Relaxed crystal structures

Si2NCl5 (P-1), relaxed in r2SCAN+D4:
{"group": "P-1", "cell": {"a": 6.283, "b": 8.864, "c": 7.886, "alpha": 82.47, "beta": 102.79, "gamma": 77.69}, "sites": [["N", "2i", -0.0497, 0.1264, -0.0988], ["Si", "2i", -0.0605, 0.066, 0.1164], ["Si", "2i", -0.1182, 0.3036, -0.2361], ["Cl", "2i", 0.1344, 0.1489, 0.3036], ["Cl", "2i", -0.3722, 0.1073, 0.1567], ["Cl", "2i", -0.2761, 0.4675, -0.118], ["Cl", "2i", 0.1615, 0.3604, -0.2847], ["Cl", "2i", -0.3252, 0.2966, -0.47]]}

SiPNCl6 (P1), relaxed in r2SCAN+D4:
{"group": "P1", "cell": {"a": 5.907, "b": 6.615, "c": 8.33, "alpha": 60.43, "beta": 74.32, "gamma": 57.8}, "sites": [["N", "1a", 0.066, 0.012, -0.03], ["Si", "1a", 0.0245, 0.0236, -0.2245], ["P", "1a", 0.2525, -0.1602, 0.133], ["Cl", "1a", 0.3311, 0.0344, -0.4079], ["Cl", "1a", -0.317, 0.3551, -0.3482], ["Cl", "1a", -0.0049, -0.2968, -0.1739], ["Cl", "1a", 0.0589, -0.2215, 0.3753], ["Cl", "1a", 0.4593, -0.0056, 0.1404], ["Cl", "1a", 0.5345, -0.5241, 0.1587]]}

SiPNCl6 (P-1), relaxed in r2SCAN+D4:
{"group": "P-1", "cell": {"a": 6.56, "b": 9.821, "c": 8.139, "alpha": 70.52, "beta": 71.38, "gamma": 99.66}, "sites": [["N", "2i", 0.1142, 0.1176, -0.0432], ["P", "2i", -0.0906, -0.0325, 0.1831], ["Si", "2i", 0.2786, 0.2988, -0.0931], ["Cl", "2i", -0.3349, -0.2169, 0.4387], ["Cl", "2i", 0.1478, -0.0478, 0.293], ["Cl", "2i", -0.2786, 0.1066, 0.232], ["Cl", "2i", 0.2223, 0.3226, 0.154], ["Cl", "2i", 0.6137, 0.3278, -0.209], ["Cl", "2i", 0.1889, 0.4643, -0.2539]]}

SiPNCl6 (P-1), relaxed in r2SCAN+rVV10:
{"group": "P-1", "cell": {"a": 6.489, "b": 9.709, "c": 8.093, "alpha": 69.69, "beta": 72.01, "gamma": 99.09}, "sites": [["N", "2i", 0.1156, 0.1181, -0.0434], ["P", "2i", -0.0907, -0.0328, 0.1838], ["Si", "2i", 0.2805, 0.301, -0.0945], ["Cl", "2i", -0.3376, -0.219, 0.4397], ["Cl", "2i", 0.1476, -0.052, 0.2989], ["Cl", "2i", -0.2773, 0.1109, 0.2294], ["Cl", "2i", 0.2272, 0.3234, 0.1539], ["Cl", "2i", 0.6174, 0.3308, -0.2107], ["Cl", "2i", 0.1862, 0.4697, -0.2566]]}

Si5N2S2Cl10 (P1), relaxed in r2SCAN+D4:
{"group": "P1", "cell": {"a": 8.542, "b": 9.022, "c": 8.255, "alpha": 114.68, "beta": 98.53, "gamma": 60}, "sites": [["N", "1a", 0, 0, 0], ["N", "1a", 0.2852, 0.0587, 0.1375], ["Si", "1a", 0.3362, -0.053, -0.0962], ["Si", "1a", 0.1129, 0.0362, 0.1971], ["Si", "1a", -0.0808, 0.1751, -0.0818], ["Si", "1a", 0.0936, -0.2327, -0.1577], ["Si", "1a", 0.4212, 0.1386, 0.2798], ["S", "1a", 0.1425, 0.1092, -0.2322], ["S", "1a", 0.3744, -0.3295, -0.1931], ["Cl", "1a", -0.0665, 0.2523, 0.4048], ["Cl", "1a", 0.2272, -0.183, 0.2703], ["Cl", "1a", -0.2956, 0.1975, -0.2301], ["Cl", "1a", -0.1668, 0.435, 0.1159], ["Cl", "1a", 0.0503, -0.3943, -0.0782], ["Cl", "1a", -0.0144, -0.2554, -0.3978], ["Cl", "1a", 0.5756, -0.0909, -0.1657], ["Cl", "1a", 0.325, 0.2484, 0.5364], ["Cl", "1a", 0.4249, 0.3378, 0.2282], ["Cl", "1a", 0.6794, -0.069, 0.2607]]}

Si5N2Te2Cl10 (P1), relaxed in r2SCAN+D4:
{"group": "P1", "cell": {"a": 9.03, "b": 10.199, "c": 9.041, "alpha": 120.53, "beta": 102.93, "gamma": 52.22}, "sites": [["N", "1a", 0, 0, 0], ["N", "1a", 0.2752, 0.0558, 0.1296], ["Si", "1a", 0.3349, -0.0573, -0.0976], ["Si", "1a", 0.1188, 0.0345, 0.1818], ["Si", "1a", -0.1343, 0.1835, -0.0549], ["Si", "1a", 0.1001, -0.2363, -0.1619], ["Si", "1a", 0.4107, 0.119, 0.2719], ["Te", "1a", 0.084, 0.1261, -0.242], ["Te", "1a", 0.4373, -0.3897, -0.238], ["Cl", "1a", -0.0716, 0.2545, 0.3974], ["Cl", "1a", 0.2681, -0.186, 0.2321], ["Cl", "1a", -0.3688, 0.2071, -0.1573], ["Cl", "1a", -0.2359, 0.4434, 0.1553], ["Cl", "1a", 0.067, -0.3718, -0.0819], ["Cl", "1a", -0.0308, -0.2496, -0.3791], ["Cl", "1a", 0.5676, -0.0911, -0.1518], ["Cl", "1a", 0.3143, 0.2332, 0.5199], ["Cl", "1a", 0.3997, 0.3135, 0.2514], ["Cl", "1a", 0.6833, -0.1079, 0.2331]]}

Si5N2Te2Cl10 (P1), relaxed in PBE+D3:
{"group": "P1", "cell": {"a": 9.004, "b": 10.106, "c": 8.962, "alpha": 120.01, "beta": 102.52, "gamma": 52.38}, "sites": [["N", "1a", 0, 0, 0], ["N", "1a", 0.2748, 0.0579, 0.1312], ["Si", "1a", 0.3347, -0.057, -0.0986], ["Si", "1a", 0.118, 0.0349, 0.184], ["Si", "1a", -0.1328, 0.1847, -0.0573], ["Si", "1a", 0.1024, -0.2385, -0.163], ["Si", "1a", 0.411, 0.1214, 0.2741], ["Te", "1a", 0.0866, 0.125, -0.2489], ["Te", "1a", 0.4417, -0.3931, -0.2366], ["Cl", "1a", -0.0765, 0.2573, 0.4], ["Cl", "1a", 0.2669, -0.1878, 0.2361], ["Cl", "1a", -0.3703, 0.2099, -0.1578], ["Cl", "1a", -0.2327, 0.4467, 0.1538], ["Cl", "1a", 0.0662, -0.3749, -0.0814], ["Cl", "1a", -0.0285, -0.2496, -0.3826], ["Cl", "1a", 0.5695, -0.0903, -0.1525], ["Cl", "1a", 0.3125, 0.2341, 0.5239], ["Cl", "1a", 0.3988, 0.3198, 0.2536], ["Cl", "1a", 0.6861, -0.1058, 0.2369]]}

Si5N2S3Cl10 (P1), relaxed in r2SCAN+D4:
{"group": "P1", "cell": {"a": 8.433, "b": 7.988, "c": 8.976, "alpha": 114.12, "beta": 102.37, "gamma": 70.49}, "sites": [["N", "1a", 0, 0, 0], ["N", "1a", 0.2911, 0.0478, 0.2038], ["Si", "1a", 0.3401, 0.0503, 0.025], ["Si", "1a", 0.0967, 0.0114, 0.1964], ["Si", "1a", -0.0649, 0.2081, -0.0445], ["Si", "1a", 0.039, -0.2285, -0.1547], ["Si", "1a", 0.4302, 0.0898, 0.3789], ["S", "1a", 0.1595, 0.2538, -0.0688], ["S", "1a", 0.2906, -0.3864, -0.1045], ["S", "1a", 0.412, -0.2317, -0.1559], ["Cl", "1a", -0.035, 0.2249, 0.3818], ["Cl", "1a", 0.1085, -0.2266, 0.2348], ["Cl", "1a", -0.2343, 0.1955, -0.2441], ["Cl", "1a", -0.1884, 0.444, 0.1332], ["Cl", "1a", -0.1314, -0.3596, -0.159], ["Cl", "1a", 0.023, -0.2236, -0.3815], ["Cl", "1a", 0.5471, 0.1452, 0.0601], ["Cl", "1a", 0.3599, 0.0358, 0.5529], ["Cl", "1a", 0.4349, 0.3662, 0.4691], ["Cl", "1a", 0.6657, -0.0837, 0.3296]]}
